Relaxed structures from a DFT study of randomly placed Si vacancies in TiSi (Pnma); 3.1 per 100 lattice sites, or 6% of the Si sites

They can include metastable forms, forms that only their symmetry keeps from distorting, and reference structures, such as a clean host or a free molecule. Many lattices were held, and may come from another functional. Learned potentials proposed many of the starting structures, and made any amorphous part.

A periodic cell (90 Si and 96 Ti atoms), relaxed in PBEsol with the lattice free:
186
Lattice="-12.9303 -0.001 0.0025 -0.0012 -14.3707 -0.0026 -0.0028 0.0028 14.8739" pbc="T T T"
Ti -11.806 -13.475 0.624
Ti -5.302 -13.483 0.62
Ti -11.814 -9.86 0.645
Ti -5.344 -9.905 0.644
Ti -11.77 -6.288 0.618
Ti -5.337 -6.287 0.633
Ti -11.816 -2.715 0.638
Ti -5.345 -2.668 0.649
Si -10 -11.676 0.721
Si -3.509 -11.671 0.733
Si -9.973 -8.095 0.733
Si -3.534 -8.089 0.714
Si -9.976 -4.481 0.731
Si -3.534 -4.484 0.72
Si -10 -0.902 0.722
Si -3.503 -0.909 0.739
Ti -8.592 -13.473 1.83
Si -0.297 -11.678 1.753
Ti -8.535 -9.914 1.832
Ti -2.075 -9.854 1.826
Si -6.751 -8.087 1.755
Ti -8.567 -6.288 1.847
Ti -2.131 -6.285 1.828
Si -6.75 -4.488 1.754
Ti -8.54 -2.668 1.83
Si -0.301 -0.901 1.754
Ti -2.122 -13.47 1.881
Si -6.698 -11.792 1.86
Si -0.242 -7.973 1.86
Si -0.246 -4.599 1.859
Ti -2.088 -2.727 1.864
Si -6.715 -0.795 1.855
Ti -10.852 -11.681 3.122
Ti -4.357 -11.713 3.132
Ti -10.839 -8.092 3.123
Ti -4.382 -8.086 3.116
Ti -10.835 -4.486 3.122
Ti -4.37 -4.466 3.126
Ti -10.849 -0.896 3.119
Ti -4.403 -0.882 3.113
Si -12.658 -13.475 3.2
Si -12.669 -9.871 3.196
Si -6.182 -9.907 3.191
Si -6.179 -6.283 3.204
Si -12.656 -2.711 3.19
Si -6.194 -2.676 3.195
Si -9.372 -13.474 4.214
Si -9.41 -9.885 4.223
Si -2.942 -9.89 4.214
Si -9.455 -6.288 4.228
Si -2.912 -6.28 4.212
Si -9.406 -2.691 4.22
Si -3.008 -13.572 4.331
Ti -7.595 -11.678 4.322
Ti -1.152 -11.705 4.337
Ti -7.608 -8.081 4.318
Ti -1.146 -8.089 4.317
Ti -7.608 -4.494 4.32
Ti -1.178 -4.442 4.308
Si -2.989 -2.58 4.321
Ti -7.59 -0.9 4.329
Ti -1.101 -0.899 4.341
Ti -11.767 -13.48 5.573
Ti -5.316 -13.484 5.616
Ti -11.812 -9.905 5.597
Ti -5.318 -9.89 5.591
Ti -11.8 -6.282 5.591
Ti -5.302 -6.277 5.597
Ti -11.8 -2.672 5.588
Ti -5.328 -2.681 5.595
Si -9.97 -11.682 5.678
Si -3.508 -11.694 5.674
Si -9.994 -8.091 5.688
Si -3.495 -8.086 5.668
Si -9.987 -4.481 5.687
Si -3.493 -4.459 5.662
Si -9.967 -0.898 5.678
Si -6.738 -11.684 6.708
Si -6.731 -8.076 6.715
Si -0.285 -8.086 6.703
Si -6.73 -4.486 6.71
Si -0.299 -4.473 6.69
Si -6.715 -0.895 6.711
Ti -8.549 -13.479 6.794
Ti -2.15 -13.473 6.84
Si -0.264 -11.802 6.807
Ti -8.551 -9.884 6.792
Ti -2.075 -9.901 6.787
Ti -8.554 -6.284 6.794
Ti -2.09 -6.279 6.776
Ti -8.546 -2.684 6.793
Ti -2.094 -2.68 6.823
Si -0.29 -0.807 6.78
Ti -4.384 -0.883 8.049
Ti -10.841 -11.679 8.071
Ti -4.361 -11.707 8.072
Si -12.671 -9.912 8.149
Ti -10.87 -8.077 8.075
Ti -4.361 -8.09 8.063
Ti -10.864 -4.493 8.07
Ti -4.336 -4.452 8.063
Si -12.662 -2.673 8.14
Ti -10.852 -0.888 8.066
Si -6.185 -13.472 8.172
Si -6.167 -9.882 8.164
Si -12.709 -6.275 8.162
Si -6.123 -6.276 8.171
Si -6.167 -2.695 8.173
Si -9.448 -13.475 9.173
Si -9.425 -9.878 9.176
Si -2.954 -9.872 9.191
Si -9.429 -6.283 9.183
Ti -1.173 -4.445 9.247
Si -9.424 -2.689 9.174
Si -2.967 -13.559 9.275
Ti -7.611 -11.679 9.275
Ti -1.175 -11.693 9.263
Ti -7.613 -8.072 9.263
Ti -1.141 -8.096 9.264
Ti -7.611 -4.493 9.267
Si -2.994 -2.595 9.29
Ti -7.605 -0.896 9.283
Ti -1.129 -0.899 9.26
Ti -11.796 -13.479 10.548
Ti -11.804 -9.889 10.541
Si -3.47 -7.979 10.522
Ti -11.811 -6.281 10.545
Si -3.47 -4.565 10.518
Ti -11.802 -2.679 10.539
Ti -5.313 -13.481 10.556
Si -9.987 -11.68 10.637
Si -3.507 -11.694 10.621
Ti -5.294 -9.858 10.559
Si -9.994 -8.082 10.638
Ti -5.34 -6.277 10.554
Si -9.992 -4.483 10.637
Ti -5.293 -2.717 10.571
Si -9.984 -0.898 10.638
Si -0.335 -0.9 11.646
Ti -8.551 -13.482 11.746
Si -6.74 -11.676 11.657
Si -0.303 -11.678 11.655
Ti -8.56 -9.881 11.746
Ti -2.115 -9.866 11.736
Si -6.752 -8.081 11.659
Si -0.292 -8.082 11.665
Si -6.751 -4.484 11.658
Si -0.303 -4.477 11.655
Ti -8.554 -2.684 11.748
Ti -2.129 -2.705 11.744
Si -6.706 -0.904 11.66
Ti -2.101 -13.466 11.751
Ti -8.564 -6.282 11.755
Ti -2.09 -6.28 11.764
Ti -10.85 -11.681 13.026
Ti -4.366 -11.683 13.023
Ti -10.844 -8.08 13.037
Ti -4.36 -8.084 12.99
Ti -10.844 -4.488 13.035
Ti -4.358 -4.475 12.987
Ti -10.848 -0.895 13.025
Ti -4.366 -0.897 13.036
Si -12.664 -13.478 13.105
Si -6.187 -13.472 13.121
Si -12.659 -9.88 13.115
Si -6.177 -9.88 13.116
Si -12.66 -6.281 13.116
Si -6.173 -6.283 13.113
Si -12.666 -2.69 13.11
Si -6.179 -2.694 13.126
Si -9.413 -13.472 14.143
Si -9.417 -9.884 14.142
Si -2.954 -9.875 14.141
Si -2.957 -6.282 14.145
Si -9.417 -2.687 14.141
Si -2.951 -13.473 14.157
Ti -1.144 -11.673 14.229
Ti -7.603 -8.085 14.232
Si -9.415 -6.285 14.151
Ti -7.605 -4.486 14.233
Si -2.954 -2.695 14.151
Ti -1.15 -0.902 14.229
Ti -7.592 -11.673 14.264
Ti -1.13 -8.08 14.262
Ti -1.133 -4.484 14.261
Ti -7.594 -0.9 14.265

A periodic cell (90 Si and 96 Ti atoms), relaxed in PBEsol with the lattice free:
186
Lattice="-12.9273 -0.0001 0.0064 0.0048 -10.7672 -9.9253 -0.0049 -10.7616 9.9192" pbc="T T T"
Si -6.769 -11.67 -8.174
Si -0.228 -11.778 -8.064
Ti -8.565 -9.872 -8.073
Ti -2.057 -9.902 -8.028
Ti -4.372 -11.677 -6.88
Ti -10.806 -11.707 -6.787
Ti -10.828 -8.083 -6.796
Ti -4.341 -8.106 -6.839
Si -6.17 -13.455 -6.716
Si -12.621 -9.904 -6.726
Si -6.175 -9.886 -6.716
Si -9.404 -9.885 -5.686
Si -9.4 -6.279 -5.683
Si -2.954 -6.286 -5.696
Ti -7.571 -15.244 -5.607
Ti -1.142 -15.221 -5.608
Si -9.467 -13.563 -5.58
Si -2.956 -13.365 -5.613
Ti -7.609 -11.696 -5.6
Ti -1.094 -11.679 -5.602
Si -2.985 -9.999 -5.589
Ti -7.598 -8.086 -5.602
Ti -1.158 -8.119 -5.622
Si -3.496 -15.231 -4.261
Ti -11.772 -13.45 -4.294
Ti -5.306 -13.454 -4.318
Ti -11.772 -9.9 -4.32
Ti -5.327 -9.88 -4.319
Si -3.511 -8.105 -4.264
Ti -11.783 -6.293 -4.315
Ti -5.317 -6.292 -4.323
Si -9.957 -11.686 -4.238
Si -9.97 -8.086 -4.232
Si -6.782 -15.238 -3.231
Si -0.251 -15.242 -3.223
Si -6.73 -11.671 -3.211
Si -0.318 -11.671 -3.225
Si -6.75 -8.09 -3.215
Si -0.29 -8.091 -3.22
Si -6.739 -4.486 -3.209
Si -0.287 -4.491 -3.202
Ti -8.563 -17.027 -3.123
Ti -2.086 -17.029 -3.122
Ti -2.084 -13.473 -3.129
Ti -8.563 -13.447 -3.074
Ti -8.564 -9.884 -3.086
Ti -2.101 -9.88 -3.127
Ti -8.55 -6.287 -3.115
Ti -2.097 -6.291 -3.132
Ti -10.839 -18.832 -1.853
Ti -4.356 -15.243 -1.855
Ti -10.854 -11.672 -1.875
Ti -4.365 -8.09 -1.855
Ti -4.366 -18.827 -1.85
Si -6.18 -17.029 -1.759
Ti -10.813 -15.206 -1.844
Si -12.655 -13.453 -1.753
Si -6.18 -13.459 -1.762
Ti -4.375 -11.663 -1.843
Si -12.653 -9.88 -1.76
Si -6.179 -9.878 -1.754
Ti -10.818 -8.107 -1.83
Si -12.639 -6.293 -1.75
Si -6.18 -6.295 -1.755
Ti -10.834 -4.49 -1.832
Ti -4.368 -4.484 -1.84
Si -6.162 -2.679 -1.76
Si -12.628 -17.031 -1.748
Si -12.648 -2.69 -1.742
Si -9.421 -20.628 -0.728
Ti -7.614 -18.83 -0.652
Ti -1.131 -18.831 -0.653
Si -2.954 -17.062 -0.713
Si -9.425 -17.03 -0.729
Ti -7.63 -15.221 -0.655
Si -2.951 -13.447 -0.727
Si -2.953 -9.875 -0.724
Si -9.408 -6.292 -0.715
Si -2.948 -6.286 -0.728
Si -9.406 -2.689 -0.718
Si -2.942 -2.67 -0.709
Ti -7.609 -0.885 -0.652
Ti -1.145 -15.251 -0.646
Si -9.446 -13.337 -0.619
Ti -7.563 -11.667 -0.601
Ti -1.133 -11.661 -0.637
Si -9.448 -9.989 -0.623
Ti -7.622 -8.113 -0.646
Ti -1.137 -8.081 -0.644
Ti -7.598 -4.488 -0.648
Ti -1.134 -4.49 -0.616
Ti -1.113 -0.897 -0.606
Ti -11.811 -20.654 0.636
Ti -5.36 -20.634 0.638
Si -3.458 -18.963 0.611
Ti -5.299 -17.065 0.645
Ti -11.783 -17.031 0.645
Ti -11.793 -13.462 0.64
Ti -5.323 -13.452 0.629
Ti -11.791 -9.866 0.637
Ti -5.327 -9.873 0.638
Ti -5.329 -6.292 0.641
Ti -11.772 -2.703 0.626
Ti -5.308 -2.66 0.64
Si -3.47 -0.786 0.613
Si -9.989 -18.837 0.723
Si -9.963 -15.209 0.717
Si -3.517 -15.242 0.724
Si -3.55 -11.661 0.734
Si -9.964 -8.109 0.725
Si -3.514 -8.08 0.731
Ti -11.796 -6.266 0.652
Si -9.966 -4.491 0.733
Si -3.523 -4.482 0.72
Si -9.983 -0.898 0.734
Si -0.283 -18.849 1.743
Si -0.296 -15.251 1.749
Si -0.242 -11.659 1.743
Si -0.28 -8.071 1.748
Si -6.757 -18.841 1.753
Ti -2.106 -17.07 1.83
Ti -8.558 -17.026 1.836
Si -6.752 -15.225 1.752
Ti -8.553 -13.375 1.838
Ti -2.082 -13.438 1.838
Ti -8.558 -9.941 1.841
Ti -2.077 -9.881 1.839
Si -6.765 -8.101 1.76
Ti -2.072 -6.254 1.827
Si -6.755 -4.477 1.751
Si -0.267 -4.378 1.84
Ti -8.568 -6.296 1.873
Ti -8.586 -2.694 1.888
Ti -2.153 -2.666 1.867
Ti -10.836 -15.245 3.113
Ti -4.394 -15.228 3.12
Si -6.223 -13.355 3.101
Ti -10.806 -11.659 3.1
Ti -4.349 -11.653 3.114
Si -6.227 -9.952 3.115
Ti -4.394 -8.089 3.125
Ti -10.827 -8.043 3.119
Ti -10.863 -4.465 3.11
Ti -4.364 -4.459 3.115
Si -12.652 -17.054 3.208
Si -6.171 -17.049 3.199
Si -12.636 -13.453 3.212
Si -12.623 -9.861 3.21
Si -6.175 -6.275 3.2
Si -12.656 -6.245 3.196
Si -9.418 -13.457 4.234
Si -2.943 -13.448 4.233
Si -9.425 -9.852 4.235
Si -2.936 -9.859 4.238
Si -2.942 -6.269 4.221
Ti -1.141 -15.256 4.319
Ti -7.589 -15.231 4.308
Ti -7.638 -11.653 4.316
Ti -1.131 -11.651 4.322
Ti -7.618 -8.058 4.31
Ti -1.13 -8.058 4.314
Si -9.455 -6.163 4.327
Ti -11.793 -13.451 5.607
Ti -5.337 -13.451 5.564
Ti -11.786 -9.851 5.608
Ti -5.328 -9.843 5.573
Ti -11.797 -6.259 5.595
Ti -5.315 -6.263 5.6
Si -9.981 -15.249 5.689
Si -3.522 -15.245 5.681
Si -9.986 -11.655 5.682
Si -3.521 -11.651 5.682
Si -3.509 -8.061 5.684
Si -9.978 -8.039 5.671
Si -0.295 -11.653 6.716
Si -6.741 -11.644 6.705
Si -6.753 -8.056 6.714
Si -0.287 -8.055 6.705
Ti -8.556 -13.449 6.802
Ti -2.101 -13.446 6.808
Ti -8.566 -9.852 6.798
Ti -2.103 -9.854 6.818
Ti -10.846 -11.651 8.084
Ti -4.364 -11.648 8.075
Si -12.682 -9.858 8.18
Si -6.143 -9.854 8.172

A periodic cell (90 Si and 96 Ti atoms), relaxed in PBEsol with the lattice free:
186
Lattice="6.4636 -10.7727 -0.0106 12.9313 7.1842 -0.0193 -0.0226 0.001 14.8713" pbc="T T T"
Ti 7.603 -9.879 0.63
Ti 7.604 -6.282 0.631
Ti 14.066 -6.28 0.615
Ti 7.604 -2.691 0.639
Ti 14.065 -2.687 0.612
Ti 7.604 0.895 0.635
Ti 14.067 0.899 0.619
Ti 14.077 4.487 0.627
Si 9.415 -8.081 0.706
Si 2.955 -4.489 0.721
Si 9.42 -4.486 0.722
Si 15.88 -4.484 0.706
Si 2.952 -0.903 0.711
Si 9.416 -0.896 0.723
Si 15.889 -0.894 0.707
Si 9.414 2.697 0.719
Si 6.177 -4.488 1.747
Si 12.633 -4.484 1.734
Si 12.629 -0.893 1.736
Si 6.179 2.696 1.747
Si 12.648 2.694 1.743
Si 12.653 6.284 1.745
Si 6.178 -8.079 1.752
Ti 4.364 -2.697 1.847
Si 6.178 -0.902 1.751
Ti 4.369 0.89 1.841
Ti 10.835 4.492 1.833
Ti 4.361 -6.274 1.877
Ti 10.82 -6.289 1.859
Ti 10.813 -2.69 1.882
Ti 17.293 -2.693 1.852
Ti 10.818 0.905 1.869
Ti 8.581 -8.065 3.105
Ti 8.556 -4.456 3.104
Ti 15.037 -4.461 3.097
Ti 2.099 -0.906 3.105
Ti 8.546 -0.926 3.103
Ti 15.013 -0.887 3.079
Ti 8.567 2.676 3.116
Ti 15.047 2.67 3.098
Si 6.771 -9.878 3.204
Si 6.769 -6.278 3.201
Si 13.217 -6.273 3.189
Si 6.705 -2.7 3.231
Si 13.217 -2.686 3.185
Si 6.747 0.897 3.205
Si 13.216 0.9 3.2
Si 13.247 4.481 3.209
Si 3.51 0.873 4.238
Si 9.968 4.492 4.222
Ti 5.354 -8.07 4.311
Si 9.933 -6.183 4.321
Ti 5.31 -4.523 4.302
Ti 11.779 -4.458 4.282
Si 16.404 -2.581 4.315
Ti 5.332 -0.892 4.308
Ti 11.788 -0.913 4.293
Si 9.928 0.791 4.332
Si 16.405 0.814 4.323
Ti 5.294 2.709 4.297
Ti 11.751 2.671 4.291
Ti 11.759 6.304 4.293
Si 9.917 -2.685 4.373
Ti 7.649 -9.894 5.603
Ti 7.613 -6.301 5.598
Ti 14.07 -6.27 5.582
Si 15.879 -4.463 5.644
Si 2.996 -4.404 5.565
Ti 7.662 -2.687 5.615
Ti 14.07 -2.687 5.582
Si 2.996 -1.019 5.561
Ti 7.589 0.902 5.593
Ti 14.103 0.916 5.594
Ti 14.044 4.48 5.586
Si 9.432 -8.073 5.653
Si 9.411 2.674 5.66
Si 6.151 -8.082 6.684
Si 6.225 -4.488 6.682
Si 12.567 -4.469 6.662
Si 6.206 -0.906 6.681
Si 12.623 -0.89 6.661
Si 6.15 2.694 6.688
Si 12.62 2.684 6.68
Si 12.636 6.292 6.691
Ti 10.815 -6.291 6.791
Ti 4.365 -6.247 6.786
Ti 4.407 -2.702 6.803
Ti 10.754 -2.663 6.793
Ti 17.294 -2.69 6.774
Ti 4.351 0.856 6.783
Ti 10.817 0.904 6.823
Ti 10.822 4.491 6.78
Ti 8.558 -8.077 8.04
Ti 14.996 -4.477 8.032
Ti 2.095 -0.91 8.02
Ti 8.534 -0.895 7.998
Ti 15.007 -0.899 8.025
Ti 15.028 2.686 8.008
Si 6.757 -6.286 8.145
Si 13.18 -6.274 8.131
Ti 8.574 -4.452 8.054
Si 13.171 -2.688 8.121
Si 13.204 0.899 8.135
Ti 8.541 2.668 8.055
Si 13.211 4.484 8.141
Si 6.778 -9.877 8.155
Si 6.752 -2.689 8.159
Si 6.698 0.896 8.152
Ti 5.301 -8.085 9.248
Si 9.95 -6.297 9.183
Ti 11.729 -4.465 9.236
Si 3.497 -2.677 9.181
Si 16.42 -2.689 9.156
Ti 11.791 -0.888 9.24
Si 16.429 0.896 9.154
Ti 11.745 2.67 9.242
Si 9.951 4.489 9.166
Ti 11.766 6.29 9.245
Ti 5.313 -4.485 9.251
Si 9.912 -2.573 9.282
Ti 5.329 -0.907 9.259
Si 9.908 0.793 9.277
Ti 5.311 2.699 9.254
Ti 7.562 -9.876 10.538
Si 9.444 -8.19 10.511
Ti 7.62 -6.299 10.546
Ti 14.044 -6.285 10.521
Ti 7.59 -2.693 10.547
Ti 14.049 -2.682 10.519
Si 2.98 -0.79 10.507
Ti 7.574 0.898 10.536
Ti 14.062 0.897 10.528
Ti 14.082 4.517 10.536
Si 2.939 -4.485 10.621
Si 9.402 -4.467 10.606
Si 15.854 -4.484 10.606
Si 15.862 -0.895 10.606
Si 9.392 2.677 10.607
Si 6.164 -4.484 11.644
Si 12.604 -4.482 11.633
Si 6.202 -0.899 11.645
Si 12.581 -0.89 11.625
Si 6.161 2.691 11.645
Si 12.625 2.699 11.633
Si 12.622 6.285 11.642
Si 6.159 -8.079 11.651
Ti 4.354 -6.281 11.745
Ti 10.798 -6.301 11.729
Ti 4.347 -2.664 11.733
Ti 10.803 -2.687 11.743
Ti 17.279 -2.692 11.731
Ti 10.809 0.908 11.742
Ti 10.81 4.485 11.732
Ti 4.377 0.888 11.762
Ti 8.555 -8.07 12.98
Ti 8.545 -4.482 13.009
Ti 14.999 -4.483 13.005
Ti 2.092 -0.902 12.98
Ti 8.546 -0.895 13.013
Ti 15.005 -0.896 13.003
Ti 8.54 2.693 13.01
Ti 15.008 2.695 12.998
Si 6.742 -9.874 13.102
Si 6.736 -6.281 13.105
Si 13.19 -6.28 13.088
Si 6.735 -2.693 13.11
Si 13.183 -2.685 13.085
Si 6.735 0.899 13.109
Si 13.189 0.899 13.088
Si 13.203 4.493 13.097
Si 9.961 -6.28 14.135
Si 3.498 -2.694 14.135
Si 9.958 -2.688 14.143
Si 16.43 -2.689 14.126
Si 3.491 0.898 14.133
Si 9.958 0.902 14.141
Si 16.43 0.9 14.122
Si 9.96 4.493 14.132
Ti 5.313 -8.078 14.224
Ti 5.306 -4.486 14.221
Ti 11.77 -4.482 14.207
Ti 5.305 -0.898 14.22
Ti 11.762 -0.892 14.205
Ti 5.309 2.694 14.218
Ti 11.773 2.696 14.212
Ti 11.777 6.288 14.219
